Relaxed structures from a DFT study of Si on Nb's site at the coherent twin boundary on (112) in Nb (Im-3m)

They can include metastable forms and reference structures, such as a clean host or a free molecule. Learned potentials proposed many of the starting structures, and made any amorphous part.

A guest at one site (Nb155Si), relaxed in r2SCAN with the slip held:
156
Lattice="0 -9.3442 0 8.5832 4.6721 0 0 0 35.1298" pbc="T T T"
Nb 0.506 -7.008 0.669
Nb 3.363 -7.008 0.679
Nb 0.522 -2.336 0.674
Nb 3.377 -2.336 0.673
Nb 6.229 -2.336 0.67
Nb 6.233 2.336 0.672
Nb 2.416 -4.677 2.022
Nb 5.28 -4.682 2.02
Nb 8.142 -4.676 2.013
Nb 2.416 0.005 2.022
Nb 5.28 0.01 2.02
Nb 8.142 0.004 2.013
Nb 7.167 -2.336 3.339
Nb 1.439 -7.008 3.392
Nb 1.473 -2.336 3.374
Nb 4.336 -2.336 3.362
Nb 4.31 2.336 3.377
Nb 7.176 2.336 3.374
Nb 0.484 -4.667 4.716
Nb 3.346 -4.685 4.742
Nb 6.21 -4.676 4.731
Nb 0.484 -0.005 4.716
Nb 3.346 0.013 4.742
Nb 6.21 0.004 4.731
Nb 2.411 -2.336 6.023
Nb 2.334 -7.008 6.126
Nb 5.239 -2.336 6.055
Nb 8.072 -2.336 6.071
Nb 5.209 2.336 6.09
Nb 8.112 2.336 6.053
Nb 1.41 -4.686 7.384
Nb 4.283 -4.674 7.411
Nb 7.149 -4.681 7.383
Nb 1.41 0.014 7.384
Nb 4.283 0.002 7.411
Nb 7.149 0.008 7.383
Si 0.522 -7.008 8.663
Nb 0.591 -2.336 8.74
Nb 3.354 -7.008 8.794
Nb 3.391 -2.336 8.76
Nb 6.318 -2.336 8.763
Nb 6.336 2.336 8.76
Nb 2.028 -4.752 10.083
Nb 4.899 -4.67 10.112
Nb 7.769 -4.603 10.072
Nb 7.769 -0.069 10.072
Nb 4.899 -0.002 10.112
Nb 2.028 0.08 10.083
Nb 0.066 -7.008 11.406
Nb 0.041 -2.336 11.461
Nb 2.883 -2.336 11.494
Nb 5.729 -2.336 11.486
Nb 5.793 2.336 11.485
Nb 2.975 -7.008 11.567
Nb 0.965 -4.708 12.792
Nb 3.836 -4.662 12.823
Nb 6.714 -4.65 12.794
Nb 0.965 0.036 12.792
Nb 3.836 -0.01 12.823
Nb 6.714 -0.022 12.794
Nb 1.925 -2.336 14.141
Nb 7.678 2.336 14.138
Nb 1.94 -7.008 14.165
Nb 4.785 -2.336 14.162
Nb 7.652 -2.336 14.181
Nb 4.831 2.336 14.17
Nb 0.031 -4.681 15.498
Nb 2.892 -4.675 15.51
Nb 5.76 -4.665 15.515
Nb 0.031 0.009 15.498
Nb 2.892 0.003 15.51
Nb 5.76 -0.007 15.515
Nb 0.988 -7.008 16.861
Nb 3.857 -7.008 16.872
Nb 0.97 -2.336 16.853
Nb 3.828 -2.336 16.866
Nb 6.693 -2.336 16.871
Nb 6.702 2.336 16.855
Nb 1.923 -4.672 18.208
Nb 4.782 -4.672 18.221
Nb 7.643 -4.672 18.213
Nb 1.923 0 18.208
Nb 4.782 0 18.221
Nb 7.643 0 18.213
Nb 0.008 -7.008 19.561
Nb 2.866 -7.008 19.558
Nb 2.861 -2.336 19.554
Nb 5.729 -2.336 19.56
Nb 5.726 2.336 19.568
Nb 8.581 2.336 19.555
Nb 0.954 -4.671 20.913
Nb 3.816 -4.671 20.918
Nb 6.678 -4.671 20.919
Nb 0.954 -0.002 20.913
Nb 3.816 -0.001 20.918
Nb 6.678 -0.001 20.919
Nb 1.913 -7.008 22.271
Nb 1.91 -2.336 22.267
Nb 4.774 -2.336 22.271
Nb 7.637 -2.336 22.273
Nb 4.771 2.336 22.277
Nb 7.632 2.336 22.273
Nb 0.026 -4.671 23.616
Nb 2.886 -4.67 23.615
Nb 5.748 -4.671 23.619
Nb 0.026 -0.001 23.616
Nb 2.886 -0.002 23.615
Nb 5.748 -0.001 23.619
Nb 0.972 -7.008 24.939
Nb 3.832 -7.008 24.939
Nb 0.971 -2.336 24.938
Nb 3.832 -2.336 24.939
Nb 6.693 -2.336 24.943
Nb 6.694 2.336 24.943
Nb 1.816 -4.672 26.325
Nb 4.678 -4.671 26.326
Nb 7.539 -4.671 26.326
Nb 1.816 0 26.325
Nb 4.678 -0.001 26.326
Nb 7.539 -0.001 26.326
Nb 0.401 -7.008 27.689
Nb 3.265 -7.008 27.688
Nb 0.401 -2.336 27.69
Nb 3.261 -2.336 27.692
Nb 6.122 -2.336 27.692
Nb 6.125 2.336 27.692
Nb 2.426 -4.672 29.071
Nb 5.286 -4.672 29.073
Nb 8.148 -4.672 29.071
Nb 2.426 0 29.071
Nb 5.286 0 29.073
Nb 8.148 -0.001 29.071
Nb 1.485 -7.008 30.394
Nb 1.485 -2.336 30.399
Nb 4.345 -2.336 30.4
Nb 7.206 -2.336 30.398
Nb 4.347 2.336 30.397
Nb 7.208 2.336 30.397
Nb 0.512 -4.672 31.742
Nb 3.373 -4.672 31.745
Nb 6.233 -4.673 31.743
Nb 0.512 0 31.742
Nb 3.373 0 31.745
Nb 6.233 0.001 31.743
Nb 2.415 -7.008 33.099
Nb 2.42 -2.336 33.101
Nb 5.277 -2.336 33.1
Nb 8.137 -2.336 33.097
Nb 5.277 2.336 33.098
Nb 8.141 2.336 33.099
Nb 1.463 -4.673 34.453
Nb 4.321 -4.678 34.456
Nb 7.186 -4.677 34.451
Nb 1.463 0.001 34.453
Nb 4.321 0.006 34.456
Nb 7.186 0.005 34.451

A guest at one site (Nb155Si), relaxed in r2SCAN with the slip held:
156
Lattice="0 -9.3442 0 8.5832 4.6721 0 0 0 35.1298" pbc="T T T"
Nb 0.481 -7.004 0.662
Nb 3.343 -7.012 0.665
Nb 0.481 -2.34 0.662
Nb 3.343 -2.332 0.665
Nb 6.2 -2.324 0.676
Nb 6.2 2.324 0.676
Nb 2.416 -4.672 2
Nb 5.277 -4.672 1.996
Nb 8.116 -4.672 1.985
Nb 2.411 0 2.036
Nb 5.272 0 2.034
Nb 8.121 0 2.032
Nb 1.46 -6.999 3.353
Nb 1.46 -2.345 3.353
Nb 4.328 -2.337 3.39
Nb 7.188 -2.34 3.398
Nb 4.328 2.337 3.39
Nb 7.188 2.34 3.398
Nb 0.529 -4.672 4.73
Nb 3.416 -4.672 4.681
Nb 6.262 -4.672 4.728
Nb 0.497 0 4.661
Nb 3.319 0 4.787
Nb 6.212 0 4.76
Nb 2.428 -6.977 6.042
Nb 2.428 -2.367 6.042
Nb 5.305 -2.364 6.093
Nb 8.182 -2.367 6.074
Nb 5.305 2.364 6.093
Nb 8.182 2.367 6.074
Si 1.531 0 7.194
Nb 1.482 -4.672 7.364
Nb 4.328 -4.672 7.395
Nb 4.324 0 7.378
Nb 7.244 0 7.388
Nb 7.336 -4.672 7.494
Nb 0.62 -7.073 8.729
Nb 3.455 -7.01 8.743
Nb 0.62 -2.271 8.729
Nb 3.455 -2.335 8.743
Nb 6.323 -2.341 8.782
Nb 6.323 2.341 8.782
Nb 1.868 0 10.003
Nb 1.976 -4.672 10.085
Nb 4.853 0 10.081
Nb 7.732 0 10.111
Nb 4.779 -4.672 10.178
Nb 7.54 -4.672 10.28
Nb 2.794 -7.07 11.456
Nb 2.794 -2.275 11.456
Nb 5.665 -2.313 11.505
Nb 8.546 -2.339 11.471
Nb 5.665 2.313 11.505
Nb 8.546 2.339 11.471
Nb 0.93 -4.672 12.805
Nb 3.764 -4.672 12.821
Nb 0.926 0 12.811
Nb 3.788 0 12.793
Nb 6.654 0 12.83
Nb 6.619 -4.672 12.861
Nb 1.915 -7.019 14.148
Nb 1.915 -2.325 14.148
Nb 4.765 -2.315 14.159
Nb 7.641 -2.324 14.173
Nb 4.765 2.315 14.159
Nb 7.641 2.324 14.173
Nb 0.029 -4.672 15.512
Nb 2.891 -4.672 15.484
Nb 5.752 -4.672 15.507
Nb 0.025 0 15.524
Nb 2.877 0 15.509
Nb 5.745 0 15.527
Nb 0.997 -7.006 16.867
Nb 3.856 -7.01 16.857
Nb 0.997 -2.338 16.867
Nb 3.856 -2.334 16.857
Nb 6.719 -2.334 16.873
Nb 6.719 2.334 16.873
Nb 1.955 -4.672 18.201
Nb 4.813 -4.672 18.205
Nb 7.676 -4.672 18.219
Nb 1.95 0 18.217
Nb 4.81 0 18.214
Nb 7.676 0 18.217
Nb 0.049 -7.005 19.563
Nb 2.908 -7.005 19.552
Nb 0.049 -2.339 19.563
Nb 2.908 -2.34 19.552
Nb 5.768 -2.335 19.557
Nb 5.768 2.335 19.557
Nb 1.006 -4.672 20.916
Nb 3.866 -4.672 20.907
Nb 6.727 -4.672 20.911
Nb 1.008 0 20.917
Nb 3.868 0 20.911
Nb 6.728 0 20.916
Nb 1.961 -7.008 22.269
Nb 1.961 -2.337 22.269
Nb 4.821 -2.338 22.267
Nb 7.683 -2.336 22.271
Nb 4.821 2.338 22.267
Nb 7.683 2.336 22.271
Nb 0.072 -4.672 23.616
Nb 2.933 -4.672 23.612
Nb 5.795 -4.672 23.613
Nb 0.074 0 23.615
Nb 2.934 0 23.613
Nb 5.794 0 23.614
Nb 1.013 -7.007 24.943
Nb 3.874 -7.007 24.941
Nb 1.013 -2.337 24.943
Nb 3.874 -2.337 24.941
Nb 6.735 -2.337 24.942
Nb 6.735 2.337 24.942
Nb 1.845 -4.672 26.321
Nb 4.707 -4.672 26.319
Nb 7.568 -4.672 26.321
Nb 1.844 0 26.322
Nb 4.706 0 26.319
Nb 7.567 0 26.32
Nb 0.382 -7.009 27.687
Nb 3.243 -7.007 27.684
Nb 0.382 -2.336 27.687
Nb 3.243 -2.337 27.684
Nb 6.103 -2.337 27.685
Nb 6.103 2.337 27.685
Nb 2.394 -4.672 29.075
Nb 5.255 -4.672 29.077
Nb 8.115 -4.672 29.076
Nb 2.395 0 29.07
Nb 5.256 0 29.072
Nb 8.116 0 29.073
Nb 1.446 -7.008 30.394
Nb 1.446 -2.336 30.394
Nb 4.308 -2.335 30.395
Nb 7.167 -2.335 30.397
Nb 4.308 2.335 30.395
Nb 7.167 2.335 30.397
Nb 0.469 -4.672 31.746
Nb 3.333 -4.672 31.739
Nb 6.193 -4.672 31.74
Nb 0.468 0 31.74
Nb 3.33 0 31.735
Nb 6.189 0 31.74
Nb 2.375 -7.009 33.088
Nb 2.375 -2.335 33.088
Nb 5.235 -2.332 33.096
Nb 8.098 -2.333 33.098
Nb 5.235 2.332 33.096
Nb 8.098 2.333 33.098
Nb 4.291 -4.672 34.45
Nb 1.428 0 34.447
Nb 1.429 -4.672 34.452
Nb 7.149 -4.672 34.461
Nb 4.281 0 34.461
Nb 7.143 0 34.455

A guest at one site (Nb155Si), relaxed in r2SCAN with the slip held:
156
Lattice="0 -9.3442 0 8.5832 4.6721 0 0 0 35.1298" pbc="T T T"
Nb 0.497 -7.008 0.651
Nb 3.361 -7.008 0.694
Nb 0.51 -2.336 0.684
Nb 3.371 -2.336 0.676
Nb 6.231 -2.336 0.663
Nb 6.234 2.336 0.669
Nb 2.414 -4.676 2.022
Nb 5.275 -4.678 2.033
Nb 8.155 -4.659 2.032
Nb 2.414 0.004 2.022
Nb 5.275 0.006 2.033
Nb 8.155 -0.013 2.032
Nb 4.337 -2.336 3.333
Nb 1.47 -7.008 3.403
Nb 1.469 -2.336 3.387
Nb 7.189 -2.336 3.368
Nb 4.295 2.336 3.401
Nb 7.162 2.336 3.377
Nb 0.522 -4.701 4.731
Nb 3.351 -4.697 4.718
Nb 6.237 -4.665 4.72
Nb 0.522 0.028 4.731
Nb 3.351 0.025 4.718
Nb 6.237 -0.007 4.72
Nb 5.192 -2.336 6.026
Nb 5.23 2.336 6.042
Si 2.406 -7.008 6.106
Nb 2.376 -2.336 6.054
Nb 8.134 -2.336 6.057
Nb 8.148 2.336 6.059
Nb 4.243 -4.719 7.349
Nb 4.243 0.046 7.349
Nb 1.431 -4.68 7.359
Nb 7.137 -4.675 7.36
Nb 1.431 0.008 7.359
Nb 7.137 0.003 7.36
Nb 0.608 -7.008 8.691
Nb 3.481 -7.008 8.747
Nb 3.436 -2.336 8.731
Nb 6.307 -2.336 8.72
Nb 6.302 2.336 8.743
Nb 0.555 -2.336 8.785
Nb 2.017 -4.675 10.104
Nb 4.883 -4.668 10.089
Nb 7.754 -4.653 10.092
Nb 2.017 0.003 10.104
Nb 4.883 -0.004 10.089
Nb 7.754 -0.019 10.092
Nb 0.007 -7.008 11.491
Nb 2.875 -7.008 11.492
Nb 2.862 -2.336 11.477
Nb 5.733 -2.336 11.477
Nb 5.723 2.336 11.489
Nb 8.58 2.336 11.496
Nb 0.949 -4.677 12.813
Nb 3.817 -4.671 12.807
Nb 6.675 -4.663 12.809
Nb 0.949 0.004 12.813
Nb 3.817 -0.001 12.807
Nb 6.675 -0.009 12.809
Nb 4.79 -2.336 14.147
Nb 1.939 -7.008 14.154
Nb 1.928 -2.336 14.151
Nb 7.651 -2.336 14.153
Nb 4.798 2.336 14.153
Nb 7.65 2.336 14.151
Nb 0.027 -4.675 15.511
Nb 2.889 -4.672 15.51
Nb 5.749 -4.67 15.509
Nb 0.027 0.003 15.511
Nb 2.889 0 15.51
Nb 5.749 -0.002 15.509
Nb 0.985 -7.008 16.867
Nb 3.845 -7.008 16.867
Nb 0.983 -2.336 16.864
Nb 3.842 -2.336 16.864
Nb 6.704 -2.336 16.868
Nb 6.705 2.336 16.864
Nb 1.931 -4.672 18.213
Nb 4.792 -4.671 18.213
Nb 7.653 -4.672 18.213
Nb 1.931 0 18.213
Nb 4.792 -0.001 18.213
Nb 7.653 0 18.213
Nb 0.017 -7.008 19.561
Nb 2.878 -7.008 19.561
Nb 0.017 -2.336 19.56
Nb 2.877 -2.336 19.562
Nb 5.739 -2.336 19.561
Nb 5.739 2.336 19.56
Nb 0.973 -4.672 20.917
Nb 3.834 -4.672 20.917
Nb 6.695 -4.672 20.916
Nb 0.973 0 20.917
Nb 3.834 0 20.917
Nb 6.695 0 20.916
Nb 1.929 -7.008 22.272
Nb 1.929 -2.336 22.272
Nb 4.791 -2.336 22.271
Nb 7.653 -2.336 22.271
Nb 4.79 2.336 22.273
Nb 7.651 2.336 22.273
Nb 0.041 -4.672 23.618
Nb 2.902 -4.671 23.619
Nb 5.764 -4.672 23.619
Nb 0.041 0 23.618
Nb 2.902 -0.001 23.619
Nb 5.764 0 23.619
Nb 0.984 -7.008 24.944
Nb 3.845 -7.008 24.944
Nb 0.985 -2.336 24.944
Nb 3.846 -2.336 24.945
Nb 6.706 -2.336 24.944
Nb 6.707 2.336 24.944
Nb 1.827 -4.672 26.326
Nb 4.688 -4.671 26.327
Nb 7.549 -4.672 26.327
Nb 1.827 0 26.326
Nb 4.688 -0.001 26.327
Nb 7.549 0 26.327
Nb 0.395 -7.008 27.693
Nb 3.255 -7.008 27.688
Nb 0.397 -2.336 27.692
Nb 3.257 -2.336 27.695
Nb 6.119 -2.336 27.694
Nb 6.117 2.336 27.692
Nb 2.415 -4.671 29.076
Nb 5.276 -4.672 29.077
Nb 8.138 -4.674 29.075
Nb 2.415 -0.001 29.076
Nb 5.276 0 29.077
Nb 8.138 0.002 29.075
Nb 1.471 -7.008 30.398
Nb 1.472 -2.336 30.403
Nb 4.335 -2.336 30.404
Nb 7.196 -2.336 30.4
Nb 4.33 2.336 30.4
Nb 7.192 2.336 30.401
Nb 0.501 -4.67 31.745
Nb 3.36 -4.673 31.747
Nb 6.22 -4.676 31.746
Nb 0.501 -0.002 31.745
Nb 3.36 0.001 31.747
Nb 6.22 0.004 31.746
Nb 2.405 -7.008 33.106
Nb 2.412 -2.336 33.106
Nb 5.269 -2.336 33.101
Nb 8.124 -2.336 33.104
Nb 5.266 2.336 33.107
Nb 8.13 2.336 33.101
Nb 1.451 -4.673 34.459
Nb 4.311 -4.676 34.461
Nb 7.176 -4.677 34.46
Nb 1.451 0.001 34.459
Nb 4.311 0.004 34.461
Nb 7.176 0.005 34.46

A guest at one site (Nb155Si), relaxed in r2SCAN with the slip held:
156
Lattice="0 -9.3442 0 8.5832 4.6721 0 0 0 35.1298" pbc="T T T"
Nb 0.533 -7.038 0.685
Nb 3.361 -7.025 0.667
Nb 0.533 -2.306 0.685
Nb 3.361 -2.319 0.667
Nb 6.242 -2.343 0.676
Nb 6.242 2.343 0.676
Nb 2.414 -4.672 2
Nb 5.231 -4.672 1.99
Nb 8.15 -4.672 2.005
Si 2.419 0 2.006
Nb 5.261 0 2.004
Nb 8.18 0 2.021
Nb 1.452 -7.026 3.341
Nb 1.452 -2.318 3.341
Nb 4.274 -2.297 3.328
Nb 7.156 -2.33 3.344
Nb 4.274 2.297 3.328
Nb 7.156 2.33 3.344
Nb 0.474 -4.672 4.722
Nb 3.337 -4.672 4.675
Nb 6.224 -4.672 4.685
Nb 0.511 0 4.658
Nb 3.333 0 4.682
Nb 6.208 0 4.699
Nb 2.376 -7.011 6.033
Nb 2.376 -2.333 6.033
Nb 5.225 -2.328 6.02
Nb 8.103 -2.339 6.025
Nb 5.225 2.328 6.02
Nb 8.103 2.339 6.025
Nb 4.288 -4.672 7.344
Nb 1.432 0 7.339
Nb 1.424 -4.672 7.36
Nb 7.143 -4.672 7.358
Nb 4.293 0 7.379
Nb 7.144 0 7.37
Nb 0.593 -7.01 8.74
Nb 3.451 -7.007 8.74
Nb 0.593 -2.334 8.74
Nb 3.451 -2.337 8.74
Nb 6.312 -2.341 8.736
Nb 6.312 2.341 8.736
Nb 2.021 -4.672 10.104
Nb 4.887 -4.672 10.1
Nb 7.75 -4.672 10.103
Nb 2.031 0 10.103
Nb 4.896 0 10.106
Nb 7.752 0 10.106
Nb 0.01 -7.011 11.489
Nb 2.87 -7.008 11.489
Nb 0.01 -2.333 11.489
Nb 2.87 -2.336 11.489
Nb 5.732 -2.341 11.49
Nb 5.732 2.341 11.49
Nb 0.95 -4.672 12.813
Nb 3.813 -4.672 12.811
Nb 6.675 -4.672 12.813
Nb 0.956 0 12.813
Nb 3.817 0 12.816
Nb 6.674 0 12.813
Nb 1.929 -7.008 14.159
Nb 1.929 -2.336 14.159
Nb 4.789 -2.337 14.16
Nb 7.65 -2.337 14.159
Nb 4.789 2.337 14.16
Nb 7.65 2.337 14.159
Nb 0.025 -4.672 15.515
Nb 2.886 -4.672 15.515
Nb 5.748 -4.672 15.516
Nb 0.025 0 15.515
Nb 2.886 0 15.516
Nb 5.747 0 15.515
Nb 0.981 -7.008 16.87
Nb 3.842 -7.008 16.871
Nb 0.981 -2.336 16.87
Nb 3.842 -2.336 16.871
Nb 6.703 -2.336 16.871
Nb 6.703 2.336 16.871
Nb 1.929 -4.672 18.218
Nb 4.79 -4.672 18.219
Nb 7.651 -4.672 18.219
Nb 1.928 0 18.22
Nb 4.79 0 18.219
Nb 7.65 0 18.219
Nb 0.015 -7.008 19.567
Nb 2.876 -7.008 19.567
Nb 0.015 -2.336 19.567
Nb 2.876 -2.336 19.567
Nb 5.738 -2.336 19.568
Nb 5.738 2.336 19.568
Nb 0.972 -4.672 20.923
Nb 3.833 -4.672 20.923
Nb 6.694 -4.672 20.923
Nb 0.971 0 20.923
Nb 3.833 0 20.923
Nb 6.695 0 20.923
Nb 1.928 -7.008 22.279
Nb 1.928 -2.336 22.279
Nb 4.79 -2.336 22.28
Nb 7.65 -2.336 22.279
Nb 4.79 2.336 22.28
Nb 7.65 2.336 22.279
Nb 0.043 -4.672 23.625
Nb 2.905 -4.672 23.626
Nb 5.764 -4.672 23.626
Nb 0.041 0 23.626
Nb 2.902 0 23.623
Nb 5.765 0 23.625
Nb 0.986 -7.008 24.949
Nb 0.986 -2.336 24.949
Nb 3.847 -7.01 24.95
Nb 3.847 -2.335 24.95
Nb 6.708 -2.336 24.951
Nb 6.708 2.336 24.951
Nb 1.828 -4.672 26.336
Nb 4.689 -4.672 26.336
Nb 7.551 -4.672 26.335
Nb 1.827 0 26.329
Nb 4.689 0 26.334
Nb 7.55 0 26.332
Nb 0.399 -7.005 27.698
Nb 3.26 -7.01 27.699
Nb 0.399 -2.339 27.698
Nb 3.26 -2.334 27.699
Nb 6.119 -2.332 27.7
Nb 6.119 2.332 27.7
Nb 2.424 -4.672 29.083
Nb 5.283 -4.672 29.081
Nb 8.138 -4.672 29.085
Nb 2.42 0 29.082
Nb 5.282 0 29.091
Nb 8.145 0 29.082
Nb 1.478 -7.01 30.406
Nb 1.478 -2.334 30.406
Nb 4.339 -2.332 30.411
Nb 7.202 -2.332 30.411
Nb 4.339 2.332 30.411
Nb 7.202 2.332 30.411
Nb 6.232 -4.672 31.745
Nb 0.496 0 31.73
Nb 0.51 -4.672 31.761
Nb 3.373 -4.672 31.752
Nb 3.362 0 31.772
Nb 6.234 0 31.752
Nb 2.41 -7.01 33.104
Nb 2.41 -2.334 33.104
Nb 5.27 -2.331 33.123
Nb 8.147 -2.346 33.122
Nb 5.27 2.331 33.123
Nb 8.147 2.346 33.122
Nb 4.334 -4.672 34.425
Nb 1.469 -4.672 34.473
Nb 7.181 -4.672 34.454
Nb 1.468 0 34.473
Nb 4.291 0 34.499
Nb 7.158 0 34.469

A guest at one site (Nb155Si), relaxed in r2SCAN with the slip held:
156
Lattice="0 -9.3442 0 8.5832 4.6721 0 0 0 35.1298" pbc="T T T"
Nb 3.316 -2.336 0.645
Si 0.498 -7.008 0.657
Nb 3.344 -7.008 0.658
Nb 0.498 -2.336 0.657
Nb 6.235 -2.336 0.655
Nb 6.263 2.336 0.669
Nb 2.373 -4.704 1.973
Nb 5.251 -4.681 1.987
Nb 8.133 -4.656 1.991
Nb 2.373 0.032 1.973
Nb 5.251 0.008 1.987
Nb 8.133 -0.016 1.991
Nb 1.436 -7.008 3.323
Nb 1.439 -2.336 3.327
Nb 4.328 -2.336 3.332
Nb 7.199 -2.336 3.295
Nb 4.306 2.336 3.345
Nb 7.157 2.336 3.371
Nb 0.494 -4.675 4.691
Nb 3.341 -4.682 4.676
Nb 6.219 -4.671 4.677
Nb 0.494 0.003 4.691
Nb 3.341 0.01 4.676
Nb 6.219 -0.002 4.677
Nb 2.377 -2.336 6.028
Nb 5.231 -2.336 6.033
Nb 8.099 -2.336 6.018
Nb 5.234 2.336 6.041
Nb 8.098 2.336 6.038
Nb 2.382 -7.008 6.055
Nb 1.438 -4.674 7.361
Nb 4.298 -4.669 7.356
Nb 7.161 -4.671 7.357
Nb 1.438 0.002 7.361
Nb 4.298 -0.003 7.356
Nb 7.161 -0.001 7.357
Nb 0.593 -7.008 8.741
Nb 3.457 -7.008 8.738
Nb 0.594 -2.336 8.741
Nb 3.455 -2.336 8.741
Nb 6.316 -2.336 8.732
Nb 6.316 2.336 8.743
Nb 2.027 -4.672 10.109
Nb 4.891 -4.67 10.107
Nb 7.749 -4.67 10.108
Nb 2.027 0 10.109
Nb 4.891 -0.002 10.107
Nb 7.749 -0.002 10.108
Nb 0.011 -7.008 11.491
Nb 2.872 -7.008 11.492
Nb 0.007 -2.336 11.49
Nb 2.871 -2.336 11.49
Nb 5.732 -2.336 11.49
Nb 5.73 2.336 11.492
Nb 0.953 -4.672 12.816
Nb 3.814 -4.671 12.817
Nb 6.674 -4.671 12.816
Nb 0.953 0 12.816
Nb 3.814 -0.001 12.817
Nb 6.674 -0.001 12.816
Nb 1.929 -7.008 14.163
Nb 1.928 -2.336 14.162
Nb 4.789 -2.336 14.163
Nb 7.65 -2.336 14.163
Nb 4.789 2.336 14.163
Nb 7.65 2.336 14.162
Nb 0.024 -4.672 15.518
Nb 2.885 -4.672 15.518
Nb 5.746 -4.672 15.517
Nb 0.024 0 15.518
Nb 2.885 0 15.518
Nb 5.746 0 15.517
Nb 0.981 -7.008 16.874
Nb 3.843 -7.008 16.875
Nb 0.98 -2.336 16.873
Nb 3.842 -2.336 16.874
Nb 6.703 -2.336 16.874
Nb 6.703 2.336 16.874
Nb 1.928 -4.672 18.222
Nb 4.79 -4.672 18.222
Nb 7.651 -4.672 18.222
Nb 1.928 0 18.222
Nb 4.79 0 18.222
Nb 7.651 0 18.222
Nb 0.015 -7.008 19.569
Nb 2.876 -7.008 19.57
Nb 0.016 -2.336 19.571
Nb 2.876 -2.336 19.57
Nb 5.737 -2.336 19.569
Nb 5.737 2.336 19.57
Nb 0.972 -4.672 20.926
Nb 3.833 -4.672 20.926
Nb 6.694 -4.672 20.926
Nb 0.972 0 20.926
Nb 3.833 0 20.926
Nb 6.694 0 20.926
Nb 1.929 -7.008 22.281
Nb 1.929 -2.336 22.282
Nb 4.79 -2.336 22.281
Nb 7.651 -2.336 22.281
Nb 4.791 2.336 22.281
Nb 7.651 2.336 22.282
Nb 0.043 -4.672 23.628
Nb 2.905 -4.673 23.627
Nb 5.765 -4.673 23.627
Nb 0.043 0 23.628
Nb 2.905 0.001 23.627
Nb 5.765 0.001 23.627
Nb 0.985 -7.008 24.953
Nb 3.848 -7.008 24.953
Nb 0.989 -2.336 24.954
Nb 3.849 -2.336 24.952
Nb 6.707 -2.336 24.952
Nb 6.708 2.336 24.953
Nb 1.83 -4.674 26.336
Nb 4.688 -4.674 26.337
Nb 7.552 -4.672 26.335
Nb 1.83 0.002 26.336
Nb 4.688 0.002 26.337
Nb 7.552 0 26.335
Nb 0.403 -7.008 27.703
Nb 3.263 -7.008 27.711
Nb 0.402 -2.336 27.703
Nb 3.263 -2.336 27.701
Nb 6.122 -2.336 27.706
Nb 6.124 2.336 27.703
Nb 2.418 -4.673 29.087
Nb 5.281 -4.675 29.087
Nb 8.141 -4.671 29.083
Nb 2.418 0.001 29.087
Nb 5.281 0.003 29.087
Nb 8.141 -0.002 29.083
Nb 1.48 -7.008 30.426
Nb 1.481 -2.336 30.406
Nb 4.345 -2.336 30.403
Nb 7.197 -2.336 30.389
Nb 4.348 2.336 30.41
Nb 7.202 2.336 30.416
Nb 0.502 -4.675 31.752
Nb 3.36 -4.674 31.767
Nb 6.238 -4.662 31.768
Nb 0.502 0.003 31.752
Nb 3.36 0.002 31.767
Nb 6.238 -0.01 31.768
Nb 2.38 -7.008 33.149
Nb 2.422 -2.336 33.073
Nb 5.273 -2.336 33.099
Nb 8.143 -2.336 33.121
Nb 5.251 2.336 33.112
Nb 8.14 2.336 33.117
Nb 1.446 -4.688 34.453
Nb 4.328 -4.664 34.457
Nb 7.206 -4.64 34.471
Nb 1.446 0.016 34.453
Nb 4.328 -0.008 34.457
Nb 7.206 -0.032 34.471
